Relaxed structures: I4/mmm TiH2(101) on F-43m BAs(110)

10 cells of TiH2(101) on 5 of BAs(110), with [1-5-1] along [1-11]; the film is strained by +0.6% and −4.2% in the plane and +1.7% along its normal. The learned potential PET-MAD placed the film on the substrate, for up to three pairs of terminations. DFT then relaxed up to 6 Å on each side of the interface, with the rest of the substrate held and the rest of the film rigid, and the same atoms of each slab alone.

The interface (70 As, 70 B, 80 H and 40 Ti atoms), relaxed in r2SCAN+rVV10:
260
Lattice="-6.7606 4.7805 0 -3.3803 -9.5609 0 0 0 46.08" pbc="T T F"
As -3.384 -8.444 6.6
As -6.764 -3.664 6.6
As -3.384 -3.664 6.6
As -6.764 1.116 6.6
As -3.384 1.116 6.6
B -5.073 -7.442 7.126
B -8.454 -2.662 7.126
B -5.073 -2.662 7.126
B -1.693 -2.662 7.126
B -5.073 2.119 7.126
As -8.451 -5.95 8.441
As -5.071 -5.95 8.441
B -6.762 -4.785 8.426
B -3.381 -4.785 8.426
As -8.451 -1.169 8.441
As -5.071 -1.169 8.441
As -1.69 -1.169 8.441
B -6.762 -0.005 8.426
B -3.381 -0.005 8.426
B -0.001 -0.005 8.426
As -3.378 -8.373 10.127
B -5.068 -7.178 10.144
As -6.758 -3.592 10.127
As -3.378 -3.592 10.127
B -8.448 -2.397 10.144
B -5.068 -2.397 10.144
B -1.688 -2.397 10.144
As -6.758 1.188 10.127
As -3.378 1.188 10.127
B -5.068 2.383 10.144
As -5.07 -5.976 11.819
B -6.761 -4.781 11.819
B -3.38 -4.781 11.819
As -8.451 -1.195 11.819
As -5.07 -1.195 11.819
As -1.69 -1.195 11.819
B -6.761 0 11.819
B -3.38 0 11.819
B 0 0 11.819
As -5.07 3.585 11.819
As -3.38 -8.366 13.509
B -5.07 -7.171 13.509
As -6.761 -3.585 13.509
As -3.38 -3.585 13.509
B -8.451 -2.39 13.509
B -5.07 -2.39 13.509
B -1.69 -2.39 13.509
As -6.761 1.195 13.509
As -3.38 1.195 13.509
B -5.07 2.39 13.509
As -5.07 -5.976 15.199
B -6.761 -4.781 15.199
B -3.38 -4.781 15.199
As -8.451 -1.195 15.199
As -5.07 -1.195 15.199
As -1.69 -1.195 15.199
B -6.761 0 15.199
B -3.38 0 15.199
B 0 0 15.199
As -5.07 3.585 15.199
As -3.38 -8.366 16.89
B -5.07 -7.171 16.89
As -6.761 -3.585 16.89
As -3.38 -3.585 16.89
B -8.451 -2.39 16.89
B -5.07 -2.39 16.89
B -1.69 -2.39 16.89
As -6.761 1.195 16.89
As -3.38 1.195 16.89
B -5.07 2.39 16.89
As -5.07 -5.976 18.58
B -6.761 -4.781 18.58
B -3.38 -4.781 18.58
As -8.451 -1.195 18.58
As -5.07 -1.195 18.58
As -1.69 -1.195 18.58
B -6.761 0 18.58
B -3.38 0 18.58
B 0 0 18.58
As -5.07 3.585 18.58
As -3.38 -8.366 20.27
B -5.07 -7.171 20.27
As -6.761 -3.585 20.27
As -3.38 -3.585 20.27
B -8.451 -2.39 20.27
B -5.07 -2.39 20.27
B -1.69 -2.39 20.27
As -6.761 1.195 20.27
As -3.38 1.195 20.27
B -5.07 2.39 20.27
As -5.07 -5.976 21.96
B -6.761 -4.781 21.96
B -3.38 -4.781 21.96
As -8.451 -1.195 21.96
As -5.07 -1.195 21.96
As -1.69 -1.195 21.96
B -6.761 0 21.96
B -3.38 0 21.96
B 0 0 21.96
As -5.07 3.585 21.96
As -3.38 -8.366 23.65
B -5.07 -7.171 23.65
As -6.761 -3.585 23.65
As -3.38 -3.585 23.65
B -8.451 -2.39 23.65
B -5.07 -2.39 23.65
B -1.69 -2.39 23.65
As -6.761 1.195 23.65
As -3.38 1.195 23.65
B -5.07 2.39 23.65
B -3.385 -9.556 25.326
As -8.46 -5.957 25.33
As -5.064 -5.951 25.321
B -6.76 -4.773 25.346
As -8.44 -1.184 25.331
As -5.065 -1.218 25.338
B -3.383 -0.024 25.296
B -3.366 -4.775 25.363
As -1.689 -1.215 25.355
B -6.752 -0.003 25.354
B -5.079 -7.185 26.947
As -3.385 1.235 26.893
As -3.381 -8.333 26.992
B -8.438 -2.398 26.976
B -5.045 -2.443 27.026
B -5.069 2.388 26.989
As -6.761 -3.594 27.064
As -3.36 -3.647 27.131
B -1.683 -2.408 27.079
As -6.744 1.196 27.061
B -3.341 0.074 28.515
B -3.37 -9.48 28.616
As -4.922 -1.197 28.639
As -5.146 -6.061 28.659
B -6.755 -4.777 28.737
As -1.698 -1.069 28.699
B -6.718 -0.059 28.71
As -5.17 3.586 28.703
As -8.406 -1.35 28.763
B -3.415 -4.89 28.879
H -3.459 0.946 29.359
H -6.703 0.592 29.846
H -2.812 -3.238 30.128
H -4.584 -8.22 30.349
H -6.068 -2.42 30.377
H -8.308 -4.334 30.454
H -4.1 2.227 30.516
H -7.212 3.101 30.577
Ti -4.589 -3.564 30.777
Ti -3.971 -6.522 30.929
Ti -6.994 -5.565 30.892
H -5.21 -5.218 30.898
Ti -10.082 -4.696 30.875
Ti -1.69 -4.58 30.891
Ti -7.758 -2.723 31.01
Ti -5.877 2.004 31.02
Ti -2.191 -1.86 31.134
Ti -5.434 -0.852 31.068
Ti -2.93 0.982 31.145
H -2.243 -6.212 31.322
H -2.787 -7.851 31.628
H -4.037 -1.973 31.641
H -7.161 -1.019 31.649
H -5.72 -6.876 31.698
H -3.417 -4.796 31.655
H -6.438 -3.92 31.654
H -1.629 -0.204 31.731
H -4.687 0.711 31.688
H -7.662 1.682 31.702
H -5.356 3.661 31.696
H -4.658 -3.632 32.836
H -3.958 -6.497 32.9
H -6.962 -5.56 32.894
H -10.021 -4.639 32.948
H -7.726 -2.69 32.919
H -8.377 0.154 32.88
H -5.951 2.064 32.936
H -2.236 -1.773 33.014
H -5.326 -0.805 32.966
H -2.917 1.105 33.012
Ti -5.703 -6.782 33.626
Ti -3.374 -4.843 33.573
Ti -6.399 -3.916 33.583
Ti -9.462 -3.007 33.619
Ti -4.039 -2.03 33.617
Ti -7.101 -1.079 33.62
Ti -4.686 0.826 33.641
Ti -7.727 1.761 33.632
Ti -5.355 3.711 33.615
Ti -1.628 -0.129 33.653
H -4.444 -8.023 34.299
H -5.116 -5.129 34.272
H -8.152 -4.199 34.289
H -2.742 -3.241 34.299
H -5.801 -2.285 34.295
H -8.866 -1.329 34.268
H -3.406 -0.396 34.317
H -6.449 0.552 34.297
H -4.079 2.485 34.294
H -7.112 3.414 34.297
H -5.684 -6.743 35.545
H -3.318 -4.831 35.545
H -6.361 -3.875 35.545
H -9.403 -2.919 35.545
H -3.994 -1.963 35.545
H -7.037 -1.007 35.545
H -1.628 -0.051 35.545
H -4.67 0.906 35.545
H -7.713 1.862 35.545
H -5.346 3.774 35.545
Ti -4.4 -7.964 36.208
Ti -5.076 -5.096 36.208
Ti -8.119 -4.14 36.208
Ti -2.71 -3.184 36.208
Ti -5.752 -2.228 36.208
Ti -8.795 -1.272 36.208
Ti -3.386 -0.316 36.208
Ti -6.428 0.641 36.208
Ti -4.062 2.553 36.208
Ti -7.104 3.509 36.208
H -3.795 -6.31 36.901
H -6.838 -5.354 36.901
H -9.88 -4.397 36.901
H -4.471 -3.441 36.901
H -7.514 -2.485 36.901
H -2.105 -1.529 36.901
H -5.147 -0.573 36.901
H -8.19 0.383 36.901
H -2.781 1.339 36.901
H -5.824 2.295 36.901
H -4.371 -7.893 38.121
H -5.047 -5.024 38.121
H -8.089 -4.068 38.121
H -2.681 -3.112 38.121
H -5.723 -2.156 38.121
H -8.765 -1.2 38.121
H -3.357 -0.244 38.121
H -6.399 0.712 38.121
H -4.033 2.624 38.121
H -7.075 3.58 38.121
Ti -3.765 -6.246 38.75
Ti -6.807 -5.29 38.75
Ti -9.85 -4.333 38.75
Ti -4.441 -3.377 38.75
Ti -7.483 -2.421 38.75
Ti -2.075 -1.465 38.75
Ti -5.117 -0.509 38.75
Ti -8.159 0.447 38.75
Ti -2.751 1.403 38.75
Ti -5.793 2.359 38.75
H -5.546 -6.533 39.566
H -8.588 -5.577 39.566
H -3.179 -4.621 39.566
H -6.222 -3.665 39.566
H -9.264 -2.709 39.566
H -3.856 -1.753 39.566
H -6.898 -0.797 39.566
H -1.489 0.16 39.566
H -4.532 1.116 39.566
H -7.574 2.072 39.566

The strained slab of I4/mmm TiH2(101) alone (80 H and 40 Ti atoms), relaxed in r2SCAN+rVV10:
120
Lattice="-6.7606 4.7805 0 -3.3803 -9.5609 0 0 0 22.4" pbc="T T F"
H -4.584 -8.235 6.435
H -5.26 -5.367 6.435
H -8.303 -4.411 6.435
H -2.894 -3.455 6.435
H -5.936 -2.498 6.435
H -8.979 -1.542 6.435
H -3.57 -0.586 6.435
H -6.612 0.37 6.435
H -4.246 2.282 6.435
H -7.288 3.238 6.435
Ti -3.996 -6.614 7.308
Ti -7.038 -5.658 7.308
Ti -10.08 -4.702 7.308
Ti -4.672 -3.746 7.308
Ti -7.714 -2.79 7.308
Ti -2.305 -1.834 7.308
Ti -5.348 -0.878 7.308
Ti -8.39 0.078 7.308
Ti -2.981 1.034 7.308
Ti -6.024 1.99 7.308
H -5.753 -6.878 7.934
H -3.387 -4.966 7.934
H -6.43 -4.01 7.934
H -9.472 -3.054 7.934
H -4.063 -2.098 7.934
H -7.106 -1.142 7.934
H -1.697 -0.186 7.934
H -4.739 0.77 7.934
H -7.782 1.727 7.934
H -5.415 3.639 7.934
H -3.954 -6.556 9.186
H -6.996 -5.6 9.186
H -10.038 -4.644 9.186
H -4.63 -3.687 9.186
H -7.672 -2.731 9.186
H -2.264 -1.775 9.186
H -5.306 -0.819 9.186
H -8.348 0.137 9.186
H -2.94 1.093 9.186
H -5.982 2.049 9.186
Ti -5.712 -6.824 9.899
Ti -3.345 -4.912 9.899
Ti -6.388 -3.956 9.899
Ti -9.43 -2.999 9.899
Ti -4.021 -2.043 9.899
Ti -7.064 -1.087 9.899
Ti -1.655 -0.131 9.899
Ti -4.697 0.825 9.899
Ti -7.74 1.781 9.899
Ti -5.374 3.693 9.899
H -4.427 -8.043 10.567
H -5.103 -5.175 10.567
H -8.145 -4.219 10.567
H -2.737 -3.263 10.567
H -5.779 -2.306 10.567
H -8.821 -1.35 10.567
H -3.413 -0.394 10.567
H -6.455 0.562 10.567
H -4.089 2.474 10.567
H -7.131 3.43 10.567
H -5.652 -6.731 11.816
H -8.694 -5.775 11.816
H -3.285 -4.819 11.816
H -6.328 -3.863 11.816
H -9.37 -2.906 11.816
H -3.961 -1.95 11.816
H -7.004 -0.994 11.816
H -1.595 -0.038 11.816
H -4.637 0.918 11.816
H -7.68 1.874 11.816
Ti -4.367 -7.952 12.479
Ti -5.043 -5.084 12.479
Ti -8.086 -4.128 12.479
Ti -2.677 -3.171 12.479
Ti -5.72 -2.215 12.479
Ti -8.762 -1.259 12.479
Ti -3.353 -0.303 12.479
Ti -6.396 0.653 12.479
Ti -4.029 2.565 12.479
Ti -7.072 3.521 12.479
H -3.763 -6.297 13.172
H -6.805 -5.341 13.172
H -9.847 -4.385 13.172
H -4.439 -3.429 13.172
H -7.481 -2.473 13.172
H -2.072 -1.517 13.172
H -5.115 -0.561 13.172
H -8.157 0.395 13.172
H -2.748 1.352 13.172
H -5.791 2.308 13.172
H -4.338 -7.88 14.392
H -5.014 -5.012 14.392
H -8.056 -4.056 14.392
H -2.648 -3.1 14.392
H -5.69 -2.144 14.392
H -8.732 -1.188 14.392
H -3.324 -0.232 14.392
H -6.366 0.725 14.392
H -4 2.637 14.392
H -7.042 3.593 14.392
Ti -3.732 -6.233 15.021
Ti -6.774 -5.277 15.021
Ti -9.817 -4.321 15.021
Ti -4.408 -3.365 15.021
Ti -7.45 -2.409 15.021
Ti -2.042 -1.453 15.021
Ti -5.084 -0.497 15.021
Ti -8.127 0.459 15.021
Ti -2.718 1.415 15.021
Ti -5.76 2.372 15.021
H -5.513 -6.521 15.837
H -8.555 -5.565 15.837
H -3.147 -4.609 15.837
H -6.189 -3.652 15.837
H -9.231 -2.696 15.837
H -3.823 -1.74 15.837
H -6.865 -0.784 15.837
H -1.456 0.172 15.837
H -4.499 1.128 15.837
H -7.541 2.084 15.837
